Relaxed surfaces of C7NH (Pnma)

Miller indices refer to the conventional cell with roughly a = 4.2 Å, b = 6.8 Å, c = 11.8 Å. A slab's termination, or an adsorbate's site, needn't be the most stable one. Unless it was free, the lattice is the bulk crystal's, which may come from another functional.

A (010) slab (56 C, 8 H and 8 N atoms), relaxed in r2SCAN:
72
Lattice="4.2204 0 0 0 12.0241 0 0 0 23.3682" pbc="T T F"
C 0.142 1.16 6.502
C 1.556 1.156 6.503
C 2.26 2.39 6.496
C 3.664 2.393 6.495
C 0.15 3.622 6.496
C 1.554 3.619 6.495
C 2.252 4.852 6.502
C 3.666 4.856 6.503
C 0.131 6.095 6.522
C 1.568 6.087 6.52
C 2.361 7.262 6.545
N 3.68 7.277 6.548
C 0.251 10.774 6.545
N 1.57 10.759 6.548
C 2.241 11.941 6.522
C 3.678 11.949 6.52
H 1.872 8.231 6.567
H 3.982 9.805 6.567
C 0 1.248 9.95
N 2.9 1.264 9.949
H 0.49 2.217 9.943
H 2.6 3.795 9.943
N 0.79 4.749 9.949
C 2.11 4.765 9.95
C 0.792 0.074 9.96
C 2.23 0.082 9.959
C 0.12 5.93 9.959
C 2.902 5.938 9.96
C 0.804 7.17 9.968
C 2.218 7.173 9.968
C 0.1 8.403 9.973
C 2.916 8.406 9.974
C 0.806 9.63 9.974
C 2.21 9.633 9.973
C 0.107 10.863 9.968
C 2.914 10.866 9.968
C 1.306 1.158 13.4
C 4.113 1.161 13.4
C 2.01 2.391 13.395
C 3.415 2.394 13.395
C 1.304 3.618 13.395
C 4.121 3.621 13.395
C 2.003 4.851 13.4
C 3.416 4.854 13.4
C 1.318 6.086 13.408
C 4.101 6.094 13.409
C 2.11 7.26 13.418
N 3.43 7.276 13.419
H 1.621 8.229 13.425
H 3.731 9.807 13.425
C 0 10.777 13.418
N 1.32 10.761 13.419
C 1.991 11.942 13.409
C 3.428 11.95 13.408
C 0.543 0.075 16.849
C 1.979 0.083 16.846
C 3.969 1.25 16.823
N 2.651 1.265 16.82
H 0.238 2.219 16.801
H 2.349 3.793 16.801
N 0.54 4.747 16.82
C 1.859 4.762 16.823
C 2.653 5.937 16.849
C 4.09 5.929 16.846
C 0.554 7.168 16.865
C 1.968 7.172 16.866
C 2.667 8.405 16.873
C 4.071 8.402 16.872
C 0.557 9.631 16.873
C 1.961 9.634 16.872
C 2.664 10.868 16.865
C 4.078 10.864 16.866

A (021) slab (112 C, 16 H and 16 N atoms), relaxed in r2SCAN:
144
Lattice="4.2204 0 0 0 25.0181 0 0 0 27.505" pbc="T T F"
H 0.305 16.069 6.519
C 4.023 15.14 6.768
N 2.706 15.159 6.765
C 0.599 14.008 7.073
C 2.036 14.017 7.073
C 2.72 12.822 7.405
C 4.134 12.818 7.405
C 0.613 11.634 7.748
C 2.016 11.638 7.749
C 2.723 10.46 8.099
C 4.127 10.457 8.1
H 1.467 22.763 8.258
C 0.611 9.277 8.459
C 2.025 9.28 8.457
C 1.97 21.833 8.501
N 3.289 21.853 8.497
C 2.709 8.101 8.825
C 4.146 8.094 8.83
C 1.175 20.699 8.798
C 3.958 20.709 8.797
C 1.86 19.507 9.119
C 3.274 19.511 9.119
N 0.597 6.969 9.192
C 1.916 6.983 9.185
C 1.162 18.319 9.447
C 3.978 18.322 9.448
H 2.405 6.059 9.48
C 1.868 17.136 9.777
C 3.273 17.139 9.777
H 0.301 4.565 9.903
N 2.713 3.642 10.144
C 4.032 3.627 10.145
C 1.165 15.948 10.107
C 3.971 15.951 10.106
C 0.605 2.489 10.439
C 2.042 2.498 10.439
C 1.85 14.753 10.437
C 3.287 14.761 10.436
C 4.08 13.63 10.748
C 2.727 1.3 10.758
C 4.141 1.297 10.758
N 1.18 13.614 10.752
H 3.594 12.694 11.008
C 0.619 0.109 11.09
C 2.023 0.112 11.091
C 2.729 23.95 11.429
C 4.133 23.947 11.429
H 1.656 11.192 11.477
C 2.151 10.265 11.756
N 3.471 10.281 11.75
C 0.617 22.762 11.771
C 2.031 22.766 11.77
C 1.359 9.141 12.095
C 4.142 9.149 12.092
C 2.717 21.579 12.112
C 4.153 21.571 12.115
C 2.045 7.958 12.449
C 3.458 7.962 12.448
N 0.605 20.435 12.443
C 1.924 20.451 12.437
H 2.418 19.52 12.704
C 1.347 6.776 12.799
C 4.163 6.779 12.798
C 2.054 5.598 13.142
C 3.458 5.601 13.141
H 0.44 18.008 13.121
N 2.855 17.088 13.377
C 4.175 17.072 13.38
C 1.351 4.412 13.479
C 4.157 4.415 13.478
C 0.747 15.941 13.694
C 2.185 15.949 13.692
C 2.036 3.218 13.813
C 3.473 3.226 13.811
C 0.063 14.752 14.027
C 2.87 14.755 14.026
C 0.046 2.095 14.125
N 1.366 2.079 14.129
H 3.78 1.159 14.384
C 0.762 13.566 14.364
C 2.166 13.569 14.363
C 0.057 12.388 14.707
C 2.873 12.391 14.706
H 1.803 24.666 14.801
C 0.762 11.206 15.057
C 2.176 11.209 15.056
C 2.296 23.735 15.068
N 3.616 23.75 15.062
C 0.078 10.018 15.413
C 2.861 10.026 15.41
C 0.067 22.614 15.39
C 1.504 22.606 15.393
C 2.07 8.902 15.749
C 2.189 21.42 15.735
C 3.603 21.423 15.734
N 0.749 8.887 15.755
H 2.565 7.976 16.028
C 0.087 20.239 16.076
C 1.491 20.236 16.076
C 2.198 19.055 16.414
C 3.602 19.058 16.415
H 0.626 6.473 16.497
C 0.08 17.871 16.747
C 1.494 17.867 16.747
C 0.14 5.538 16.757
N 3.041 5.553 16.753
C 0.933 4.407 17.069
C 2.371 4.414 17.068
C 2.178 16.669 17.066
C 3.616 16.678 17.066
C 0.249 3.216 17.399
C 3.056 3.22 17.398
C 0.188 15.541 17.36
N 1.507 15.525 17.361
H 3.919 14.602 17.602
C 0.948 2.029 17.728
C 2.352 2.031 17.728
H 1.815 13.108 18.025
C 0.242 0.845 18.057
C 3.058 0.849 18.058
C 2.305 12.185 18.32
N 3.623 12.198 18.313
C 0.947 24.674 18.386
C 2.36 24.678 18.386
C 0.074 11.073 18.675
C 1.511 11.066 18.68
C 0.263 23.477 18.708
C 3.045 23.486 18.707
C 2.196 9.887 19.048
C 3.61 9.89 19.046
N 0.932 22.333 19.008
C 2.25 22.352 19.005
H 2.753 21.422 19.247
C 0.093 8.71 19.405
C 1.497 8.708 19.406
C 2.204 7.53 19.756
C 3.608 7.533 19.757
C 0.086 6.349 20.1
C 1.5 6.345 20.1
C 2.184 5.15 20.432
C 3.622 5.159 20.432
C 0.197 4.027 20.737
N 1.515 4.008 20.74
H 3.915 3.099 20.986

A (011) slab (56 C, 8 H and 8 N atoms), relaxed in r2SCAN:
72
Lattice="4.2204 0 0 0 13.8626 0 0 0 24.2018" pbc="T T F"
H 0.478 6.231 6.567
H 1.632 13.162 6.567
N 2.878 5.406 7.022
C 4.196 5.388 7.029
C 2.134 12.319 7.029
N 3.453 12.338 7.022
C 0.771 4.361 7.593
C 2.209 4.37 7.59
C 1.339 11.292 7.593
C 4.122 11.301 7.59
C 0.086 3.283 8.196
C 2.893 3.287 8.194
C 2.024 10.214 8.196
C 3.438 10.218 8.194
C 0.785 2.212 8.806
C 2.189 2.215 8.806
C 1.325 9.143 8.806
C 4.141 9.147 8.806
C 0.079 1.148 9.419
C 2.895 1.151 9.418
C 2.031 8.079 9.419
C 3.436 8.082 9.418
C 0.783 0.079 10.034
C 2.197 0.083 10.033
C 1.327 7.011 10.034
C 4.134 7.014 10.033
C 3.449 5.942 10.647
C 2.881 12.874 10.647
C 2.012 5.935 10.651
C 0.098 12.867 10.651
C 0.021 4.924 11.23
N 1.341 4.91 11.239
N 0.769 11.841 11.239
C 2.089 11.855 11.23
H 3.753 4.082 11.712
H 2.578 11.013 11.712
H 1.642 2.72 12.489
H 0.468 9.651 12.489
C 2.132 1.878 12.971
N 3.452 1.892 12.963
N 2.879 8.823 12.963
C 4.199 8.809 12.971
C 1.339 0.859 13.555
C 4.122 0.866 13.551
C 0.771 7.791 13.555
C 2.209 7.798 13.551
C 0.086 6.719 14.169
C 2.893 6.722 14.167
C 2.024 13.65 14.169
C 3.437 13.654 14.167
C 0.785 5.651 14.783
C 2.189 5.653 14.783
C 1.325 12.582 14.783
C 4.142 12.585 14.783
C 0.079 4.586 15.396
C 2.895 4.59 15.396
C 2.031 11.518 15.396
C 3.436 11.521 15.396
C 0.783 3.515 16.008
C 2.196 3.519 16.006
C 1.327 10.446 16.008
C 4.134 10.45 16.006
C 0.099 2.432 16.612
C 2.881 2.441 16.609
C 2.012 9.363 16.612
C 3.45 9.372 16.609
N 0.768 1.395 17.18
C 2.086 1.414 17.173
C 0.024 8.345 17.173
N 1.343 8.327 17.18
H 2.589 0.571 17.635
H 3.742 7.502 17.635

A (001) slab (28 C, 4 H and 4 N atoms), relaxed in r2SCAN:
36
Lattice="4.2204 0 0 0 6.8988 0 0 0 29.4769" pbc="T T F"
H 0.447 1.725 6.51
N 2.848 1.725 7.454
C 4.165 1.725 7.471
C 0.741 1.725 8.645
C 2.179 1.725 8.636
C 0.057 1.725 9.88
C 2.864 1.725 9.876
C 0.756 1.725 11.113
C 2.16 1.725 11.11
C 0.05 1.725 12.342
C 2.867 1.725 12.339
H 1.659 5.174 12.538
C 2.163 5.174 13.499
N 3.481 5.174 13.478
C 0.754 1.725 13.575
C 2.168 1.725 13.571
C 1.367 5.174 14.671
C 4.151 5.174 14.662
C 0.07 1.725 14.815
C 2.853 1.725 14.806
C 2.052 5.174 15.906
C 3.466 5.174 15.901
N 0.739 1.725 15.999
C 2.058 1.725 15.978
H 2.562 1.725 16.939
C 1.354 5.174 17.138
C 4.171 5.174 17.135
C 2.06 5.174 18.367
C 3.464 5.174 18.364
C 1.357 5.174 19.601
C 4.163 5.174 19.597
C 2.041 5.174 20.841
C 3.479 5.174 20.832
C 0.055 5.174 22.005
N 1.372 5.174 22.023
H 3.774 5.174 22.967
